Relaxed crystal structures

NaBiS2 (P41212), relaxed in r2SCAN:
{"group": "P4_12_12", "cell": {"a": 5.753, "c": 11.679}, "sites": [["Na", "4a", 0.2442, 0.2442, 0], ["Bi", "4a", 0.7654, 0.7654, 0], ["S", "8b", 0.2232, 0.7429, 0.992]]}

NaBiSe2 (P41212), relaxed in r2SCAN:
{"group": "P4_12_12", "cell": {"a": 5.997, "c": 12.147}, "sites": [["Na", "4a", 0.2422, 0.2422, 0], ["Bi", "4a", 0.7704, 0.7704, 0], ["Se", "8b", 0.2283, 0.7409, 0.9924]]}

NaBiS2 (C2/c), relaxed in r2SCANh:
{"group": "C2/c", "cell": {"a": 8.118, "b": 8.207, "c": 7.182, "beta": 125.81}, "sites": [["Bi", "4e", 0, 0.147, 0.25], ["Na", "4e", 0, 0.6227, 0.25], ["S", "8f", 0.2544, 0.141, 0.7367]]}

NaBiS2 (R-3m), relaxed in r2SCAN:
{"group": "R-3m", "cell": {"a": 4.047, "c": 20.27}, "sites": [["Na", "3a", 0, 0, 0], ["Bi", "3b", 0, 0, 0.5], ["S", "6c", 0, 0, 0.2463]]}
